Relaxed crystal structures

GaZr3N2 (P63/mmc), relaxed in r2SCAN:
{"group": "P6_3/mmc", "cell": {"a": 3.24, "c": 19.42}, "sites": [["Ga", "2b", 0, 0, 0.25], ["Zr", "2a", 0, 0, 0], ["Zr", "4f", "1/3", "2/3", 0.1355], ["N", "4f", "1/3", "2/3", 0.5675]]}

Sr4ZrN4 (P-1), relaxed in r2SCAN:
{"group": "P-1", "cell": {"a": 6.48, "b": 6.47, "c": 9.686, "alpha": 79.84, "beta": 71.52, "gamma": 67.68}, "sites": [["Sr", "2i", 0.0199, 0.2693, 0.4283], ["Sr", "2i", 0.0934, 0.7552, 0.1794], ["Sr", "2i", 0.2624, 0.2518, 0.0181], ["Sr", "2i", 0.4546, 0.2338, 0.6059], ["Zr", "2i", 0.3481, 0.7156, 0.7595], ["N", "2i", 0.1391, 0.516, 0.804], ["N", "2i", 0.2037, 0.9718, 0.6159], ["N", "2i", 0.3235, 0.4826, 0.3692], ["N", "2i", 0.3399, 0.8691, 0.9347]]}

Ca3GaN3 (P63/m), relaxed in r2SCAN:
{"group": "P6_3/m", "cell": {"a": 7.157, "c": 5.05}, "sites": [["Ca", "6h", 0.3515, 0.069, 0.25], ["Ga", "2c", "1/3", "2/3", 0.25], ["N", "6h", 0.0832, 0.6934, 0.25]]}

InGa2N3 (Cmc21), relaxed in r2SCANh:
{"group": "Cmc2_1", "cell": {"a": 9.894, "b": 5.706, "c": 5.318}, "sites": [["In", "4a", 0, 0.1751, 0], ["Ga", "8b", 0.1705, 0.3365, 0.4967], ["N", "4a", 0, 0.1922, 0.5935], ["N", "8b", 0.1802, 0.3467, 0.13]]}

GaN (F-43m), relaxed in r2SCAN:
{"group": "F-43m", "cell": {"a": 4.498}, "sites": [["Ga", "4a", 0, 0, 0], ["N", "4c", 0.25, 0.25, 0.25]]}

Zr3N4 (Pnma), relaxed in r2SCAN:
{"group": "Pnma", "cell": {"a": 9.797, "b": 3.282, "c": 10.817}, "sites": [["Zr", "4c", 0.0691, 0.25, 0.1249], ["Zr", "4c", 0.1069, 0.25, 0.5935], ["Zr", "4c", 0.2308, 0.25, 0.8529], ["N", "4c", 0.006, 0.25, 0.7745], ["N", "4c", 0.2624, 0.25, 0.2151], ["N", "4c", 0.3567, 0.25, 0.4819], ["N", "4c", 0.397, 0.25, 0.9723]]}

Ba4ZrN4 (P-1), relaxed in r2SCAN:
{"group": "P-1", "cell": {"a": 6.857, "b": 6.87, "c": 9.99, "alpha": 71.71, "beta": 78.7, "gamma": 65.79}, "sites": [["Ba", "2i", 0.2152, 0.4766, 0.118], ["Ba", "2i", 0.2367, 0.9204, 0.3378], ["Ba", "2i", 0.2453, 0.2618, 0.5351], ["Ba", "2i", 0.2824, 0.008, 0.9368], ["Zr", "2i", 0.2801, 0.6578, 0.7419], ["N", "2i", 0.0366, 0.8265, 0.8725], ["N", "2i", 0.1114, 0.6786, 0.5785], ["N", "2i", 0.4486, 0.3462, 0.8746], ["N", "2i", 0.487, 0.832, 0.6858]]}

Sr3Ga3N5 (P-1), relaxed in r2SCAN:
{"group": "P-1", "cell": {"a": 5.932, "b": 7.212, "c": 8.684, "alpha": 108.36, "beta": 103.6, "gamma": 95.27}, "sites": [["Sr", "2i", 0.1564, 0.1548, 0.2025], ["Sr", "2i", 0.1682, 0.3623, 0.8733], ["Sr", "2i", 0.3184, 0.911, 0.6087], ["Ga", "2i", 0.2088, 0.455, 0.5686], ["Ga", "2i", 0.3776, 0.6212, 0.2845], ["Ga", "2i", 0.4088, 0.8159, 0.973], ["N", "2i", 0.1139, 0.5525, 0.3816], ["N", "2i", 0.2459, 0.723, 0.11], ["N", "2i", 0.2658, 0.0267, 0.9061], ["N", "2i", 0.3389, 0.2131, 0.5272], ["N", "2i", 0.4553, 0.6095, 0.7771]]}

InGa7N8 (F-43m), relaxed in r2SCAN:
{"group": "F-43m", "cell": {"a": 9.127}, "sites": [["In", "4a", 0, 0, 0], ["Ga", "4b", 0.5, 0.5, 0.5], ["Ga", "24g", 1.0008, 0.25, 0.25], ["N", "16e", 0.1323, 0.1323, 0.1323], ["N", "16e", 0.6251, 0.6251, 0.6251]]}

Ga3AlN4 (P-4m2), relaxed in r2SCAN:
{"group": "P-4m2", "cell": {"a": 3.16, "c": 8.919}, "sites": [["Al", "1a", 0, 0, 0], ["Ga", "2f", 0.5, 0.5, 0.2459], ["Ga", "1d", 0, 0, 0.5], ["N", "2g", 0, 0.5, 0.1176], ["N", "2g", 0, 0.5, 0.6269]]}
